Relaxed structures: I-4 ZnIn2Se4(100) on Fd-3m ZnGa2O4(100)

1 cell of ZnIn2Se4(100) on 2 of ZnGa2O4(100), with [010] along [011]; the film is strained by +3.2% and +1.9% in the plane and −2.8% along its normal. The learned potential PET-MAD placed the film on the substrate, for up to three pairs of terminations. DFT then relaxed up to 6 Å on each side of the interface, with the rest of the substrate held and the rest of the film rigid, and the same atoms of each slab alone.

The interface (36 Ga, 16 In, 72 O, 32 Se and 26 Zn atoms), relaxed in r2SCAN+rVV10:
182
Lattice="5.8848 0 0 0 11.7696 0 0 0 56" pbc="T T F"
O 1.43 2.676 7.065
O 4.224 3.878 7.084
O 1.43 8.561 7.065
O 4.224 9.763 7.084
Ga 5.842 3.439 7.427
Ga 5.842 9.323 7.427
Zn 2.922 2.997 8.12
Zn 2.922 8.882 8.12
O 5.827 1.24 9.223
O 0.058 4.543 9.174
O 5.827 7.125 9.223
O 0.058 10.428 9.174
O 2.95 1.308 9.347
O 2.95 7.192 9.347
Ga 1.42 0.058 9.425
O 2.896 4.616 9.429
Ga 4.431 5.833 9.371
Ga 1.42 5.943 9.425
O 2.896 10.501 9.429
Ga 4.431 11.718 9.371
Zn 0.006 2.873 10.351
Zn 0.006 8.758 10.351
O 4.273 5.873 11.33
O 4.273 11.758 11.33
O 1.605 0.027 11.359
Ga 2.963 1.48 11.383
Ga 2.927 4.418 11.402
O 1.605 5.912 11.359
Ga 2.963 7.365 11.383
Ga 2.927 10.302 11.402
O 1.61 2.937 11.481
O 4.279 2.945 11.477
O 1.61 8.822 11.481
O 4.279 8.83 11.477
Zn 5.872 0.001 12.466
Zn 5.872 5.886 12.466
O 2.942 1.605 13.378
O 2.942 4.279 13.378
O 2.942 7.49 13.378
O 2.942 10.164 13.378
Ga 1.471 2.942 13.473
Ga 4.414 2.942 13.473
Ga 1.471 8.827 13.473
Ga 4.414 8.827 13.473
O 0 1.605 13.568
O 0 4.279 13.568
O 0 7.49 13.568
O 0 10.164 13.568
Zn 2.942 0 14.513
Zn 2.942 5.885 14.513
O 1.337 2.942 15.459
O 4.548 2.942 15.459
O 1.337 8.827 15.459
O 4.548 8.827 15.459
O 1.337 0 15.649
O 4.548 0 15.649
Ga 0 1.471 15.554
Ga 0 4.414 15.554
O 1.337 5.885 15.649
O 4.548 5.885 15.649
Ga 0 7.356 15.554
Ga 0 10.298 15.554
Zn 2.942 2.942 16.594
Zn 2.942 8.827 16.594
O 0 1.337 17.539
O 0 4.548 17.539
O 0 7.222 17.539
O 0 10.433 17.539
Ga 1.471 0 17.634
Ga 4.414 0 17.634
Ga 1.471 5.885 17.634
Ga 4.414 5.885 17.634
O 2.942 1.337 17.729
O 2.942 4.548 17.729
O 2.942 7.222 17.729
O 2.942 10.433 17.729
Zn 0 2.942 18.675
Zn 0 8.827 18.675
O 1.605 0 19.62
O 4.279 0 19.62
O 1.605 5.885 19.62
O 4.279 5.885 19.62
Ga 2.942 1.471 19.715
Ga 2.942 4.414 19.715
Ga 2.942 7.356 19.715
Ga 2.942 10.298 19.715
O 1.605 2.942 19.81
O 4.279 2.942 19.81
O 1.605 8.827 19.81
O 4.279 8.827 19.81
Zn 5.883 5.911 20.729
Zn 0.004 11.716 20.761
O 2.949 1.609 21.701
O 2.938 4.265 21.697
O 2.938 7.507 21.7
O 2.948 10.168 21.711
O 0.021 1.613 21.828
Ga 1.485 2.934 21.778
Ga 4.408 2.927 21.774
O 0.015 4.253 21.796
Ga 1.47 8.846 21.832
Ga 4.421 8.852 21.805
O 0.008 7.502 21.86
O 0.013 10.155 21.936
Zn 2.962 5.89 22.8
Zn 3.043 0.005 22.851
Ga 0.014 1.411 23.747
Ga 5.825 4.434 23.702
O 4.565 2.94 23.795
O 1.264 2.964 23.816
O 4.608 5.842 23.786
Ga 5.807 7.306 23.806
O 1.29 8.771 23.831
O 4.535 8.789 23.811
O 4.673 0.023 23.901
O 1.43 0.051 24.02
O 1.334 5.842 23.994
Ga 5.856 10.301 24.033
Zn 2.933 2.932 25.017
Zn 2.964 8.806 25.011
Ga 2.225 11.766 25.837
Ga 1.778 5.898 25.855
O 2.919 1.547 26.234
O 3.225 10.283 26.195
O 2.778 4.46 26.252
O 2.491 7.504 26.338
Se 0.273 10.496 26.547
Se 5.441 6.491 26.567
In 1.109 8.188 27.843
Zn 4.085 10.543 27.911
In 3.865 4.884 27.987
Se 2.47 0.362 29.053
Se 5.52 3.237 29.078
Se 2.433 6.402 29.495
Se 5.191 9.07 29.591
In 3.897 1.855 30.642
Zn 0.942 4.79 30.604
In 0.987 10.73 30.686
Se 5.322 6.312 31.835
Se 2.606 9.153 31.976
Se 2.259 3.291 32.102
Se 5.414 0.448 32.226
In 3.897 4.833 33.415
In 0.953 7.751 33.413
Zn 3.896 10.677 33.415
Se 2.376 0.448 34.599
Se 5.535 3.289 34.725
Se 5.202 9.176 34.874
Se 2.472 6.333 34.998
In 3.895 1.866 36.185
Zn 0.953 4.792 36.187
In 0.955 10.718 36.187
Se 5.318 6.333 37.371
Se 2.592 9.174 37.498
Se 2.259 3.291 37.647
Se 5.414 0.448 37.771
In 3.897 4.833 38.96
In 0.953 7.751 38.958
Zn 3.896 10.677 38.96
Se 2.376 0.448 40.144
Se 5.535 3.289 40.27
Se 5.202 9.176 40.419
Se 2.472 6.333 40.544
In 3.895 1.866 41.731
Zn 0.953 4.792 41.733
In 0.955 10.718 41.733
Se 5.318 6.333 42.917
Se 2.592 9.174 43.043
Se 2.259 3.291 43.192
Se 5.414 0.448 43.316
In 3.897 4.853 44.506
In 0.966 7.743 44.502
Zn 3.891 10.639 44.495
Se 2.537 0.516 45.707
Se 5.435 3.235 45.815
Se 5.224 9.168 45.997
Se 2.446 6.326 46.118
In 0.58 11.244 46.925
Zn 1.293 4.358 47.011
In 3.864 1.99 47.58
Se 5.305 0.35 48.937
Se 2.301 3.446 48.886

The strained slab of I-4 ZnIn2Se4(100) alone (16 In, 32 Se and 8 Zn atoms), relaxed in r2SCAN+rVV10:
56
Lattice="5.8848 0 0 0 11.7696 0 0 0 35.84" pbc="T T F"
Se 5.661 7.81 6.606
Se 2.779 10.932 6.56
In 1.332 9.286 7.886
Zn 4.637 6.95 8.496
In 3.945 0.022 8.575
Se 5.788 4.959 9.371
Se 2.703 2.112 9.489
Se 2.889 8.062 9.693
Se 0.018 10.757 9.782
Zn 1.355 0.651 10.987
In 4.315 3.536 10.992
In 1.363 6.423 10.983
Se 2.874 10.846 12.175
Se 5.611 7.981 12.304
Se 0.055 2.102 12.451
Se 2.784 4.945 12.575
In 4.301 0.56 13.764
Zn 4.303 6.486 13.764
In 1.361 9.412 13.762
Se 5.823 4.945 14.948
Se 2.664 2.104 15.074
Se 2.997 7.987 15.223
Se 5.727 10.83 15.347
Zn 1.361 0.601 16.536
In 4.304 3.527 16.534
In 1.359 6.445 16.536
Se 2.881 10.83 17.72
Se 5.606 7.989 17.847
Se 0.055 2.102 17.996
Se 2.784 4.945 18.12
In 4.301 0.56 19.309
Zn 4.303 6.486 19.309
In 1.361 9.412 19.307
Se 5.823 4.945 20.493
Se 2.664 2.104 20.619
Se 2.997 7.987 20.768
Se 5.727 10.83 20.893
Zn 1.361 0.601 22.081
In 4.304 3.527 22.079
In 1.359 6.445 22.081
Se 2.881 10.83 23.266
Se 5.606 7.989 23.392
Se 0.055 2.102 23.541
Se 2.784 4.945 23.665
Zn 4.308 6.524 24.844
In 4.301 0.54 24.855
In 1.348 9.419 24.851
Se 5.661 4.877 26.056
Se 2.764 2.158 26.163
Se 2.975 7.995 26.346
Se 5.753 10.836 26.467
In 1.734 5.919 27.274
Zn 1.021 1.035 27.36
In 4.335 3.404 27.929
Se 0.013 1.946 29.235
Se 2.893 5.043 29.286

The interface (36 Ga, 16 In, 72 O, 32 Se and 26 Zn atoms), relaxed in r2SCAN+rVV10:
182
Lattice="5.8848 0 0 0 11.7696 0 0 0 56" pbc="T T F"
O 1.332 3.342 7.015
O 1.332 9.227 7.015
O 4.409 5.254 7.403
O 4.409 11.139 7.403
Ga 5.814 4.226 7.487
Ga 5.814 10.111 7.487
Zn 2.412 2.984 8.483
Zn 2.412 8.868 8.483
Ga 4.343 5.882 9.204
Ga 4.343 11.767 9.204
O 5.83 1.241 9.333
O 5.83 7.126 9.333
O 2.846 1.336 9.421
O 0.041 4.487 9.419
O 2.846 7.221 9.421
O 0.041 10.371 9.419
Ga 1.335 0.024 9.649
O 2.821 4.586 9.559
Ga 1.335 5.909 9.649
O 2.821 10.471 9.559
Zn 5.871 2.815 10.486
Zn 5.871 8.7 10.486
O 4.246 0.009 11.365
O 4.246 5.894 11.365
O 1.597 0.03 11.527
Ga 2.969 1.47 11.516
Ga 2.954 4.426 11.517
O 1.597 5.915 11.527
Ga 2.969 7.355 11.516
Ga 2.954 10.311 11.517
O 1.618 2.926 11.601
O 4.271 2.94 11.601
O 1.618 8.811 11.601
O 4.271 8.825 11.601
Zn 5.804 0 12.561
Zn 5.804 5.884 12.561
O 2.942 1.605 13.496
O 2.942 4.279 13.496
O 2.942 7.49 13.496
O 2.942 10.164 13.496
Ga 1.471 2.942 13.591
Ga 4.414 2.942 13.591
Ga 1.471 8.827 13.591
Ga 4.414 8.827 13.591
O 0 1.605 13.686
O 0 4.279 13.686
O 0 7.49 13.686
O 0 10.164 13.686
Zn 2.942 0 14.631
Zn 2.942 5.885 14.631
O 1.337 2.942 15.577
O 4.548 2.942 15.577
O 1.337 8.827 15.577
O 4.548 8.827 15.577
Ga 0 1.471 15.672
Ga 0 4.414 15.672
Ga 0 7.356 15.672
Ga 0 10.298 15.672
O 1.337 0 15.767
O 4.548 0 15.767
O 1.337 5.885 15.767
O 4.548 5.885 15.767
Zn 2.942 2.942 16.712
Zn 2.942 8.827 16.712
O 0 1.337 17.657
O 0 4.548 17.657
O 0 7.222 17.657
O 0 10.433 17.657
Ga 1.471 0 17.752
Ga 4.414 0 17.752
O 2.942 1.337 17.847
O 2.942 4.548 17.847
Ga 1.471 5.885 17.752
Ga 4.414 5.885 17.752
O 2.942 7.222 17.847
O 2.942 10.433 17.847
Zn 0 2.942 18.792
Zn 0 8.827 18.792
O 1.605 0 19.738
O 4.279 0 19.738
O 1.605 5.885 19.738
O 4.279 5.885 19.738
Ga 2.942 1.471 19.833
Ga 2.942 4.414 19.833
Ga 2.942 7.356 19.833
Ga 2.942 10.298 19.833
O 1.605 2.942 19.928
O 4.279 2.942 19.928
O 1.605 8.827 19.928
O 4.279 8.827 19.928
Zn 5.878 0.057 20.862
Zn 0.007 5.833 20.87
O 2.928 1.608 21.82
O 2.934 4.276 21.839
O 2.97 7.49 21.822
O 2.954 10.157 21.808
Ga 1.424 2.895 21.915
O 0.015 7.513 21.924
Ga 1.503 8.818 21.892
Ga 4.422 8.834 21.861
O 0.029 10.153 21.928
O 5.794 1.607 22.038
Ga 4.397 2.976 21.956
O 0.012 4.274 22.043
Zn 3.001 -0.001 22.937
Zn 3.107 5.872 22.976
O 1.265 2.818 23.837
Ga 5.865 7.333 23.835
Ga 0.006 10.359 23.82
O 4.572 8.816 23.866
O 1.324 8.863 23.914
O 4.501 3.046 24.032
O 1.432 6.093 24.04
O 4.603 11.692 24.035
Ga 5.687 1.474 24.127
Ga 0.093 4.412 24.107
O 4.721 5.865 24.096
O 1.364 11.731 24.09
Zn 2.999 8.531 25.018
Zn 2.728 3.212 25.083
Ga 1.814 0.427 25.859
O 1.176 4.316 25.872
Ga 1.585 6.057 25.976
O 0.162 1.205 26.086
O 3.125 1.655 26.104
O 3.086 6.983 26.288
Se 0.035 7.853 26.705
Se 3.081 10.377 26.723
In 4.537 0.921 27.481
Zn 4.121 6.797 27.926
In 1.35 9.355 28.354
Se 5.616 4.99 29.006
Se 2.777 2.138 29.164
Se 5.695 11.139 29.371
Se 2.973 7.945 29.745
Zn 1.444 0.689 30.659
In 4.292 3.514 30.713
In 1.218 6.302 30.716
Se 2.868 10.85 31.885
Se 5.6 8 32.018
Se 0.056 2.104 32.163
Se 2.785 4.947 32.287
In 4.302 0.562 33.476
Zn 4.304 6.488 33.476
In 1.363 9.414 33.474
Se 5.824 4.947 34.66
Se 2.665 2.106 34.787
Se 2.998 7.989 34.936
Se 5.728 10.832 35.06
Zn 1.362 0.603 36.249
In 4.305 3.529 36.247
In 1.36 6.447 36.249
Se 2.882 10.832 37.433
Se 5.607 7.991 37.559
Se 0.056 2.104 37.708
Se 2.785 4.947 37.833
In 4.302 0.562 39.021
Zn 4.304 6.488 39.021
In 1.363 9.414 39.02
Se 5.824 4.947 40.205
Se 2.665 2.106 40.332
Se 2.998 7.989 40.481
Se 5.728 10.832 40.605
Zn 1.362 0.603 41.794
In 4.305 3.529 41.792
In 1.36 6.447 41.794
Se 2.882 10.832 42.978
Se 5.607 7.991 43.104
Se 0.056 2.104 43.254
Se 2.785 4.947 43.378
In 4.302 0.542 44.567
Zn 4.309 6.526 44.556
In 1.349 9.422 44.563
Se 5.662 4.88 45.768
Se 2.765 2.16 45.876
Se 2.976 7.997 46.058
Se 5.754 10.839 46.179
In 1.735 5.921 46.987
Zn 1.022 1.037 47.073
In 4.336 3.406 47.642
Se 0.014 1.949 48.948
Se 2.894 5.045 48.998
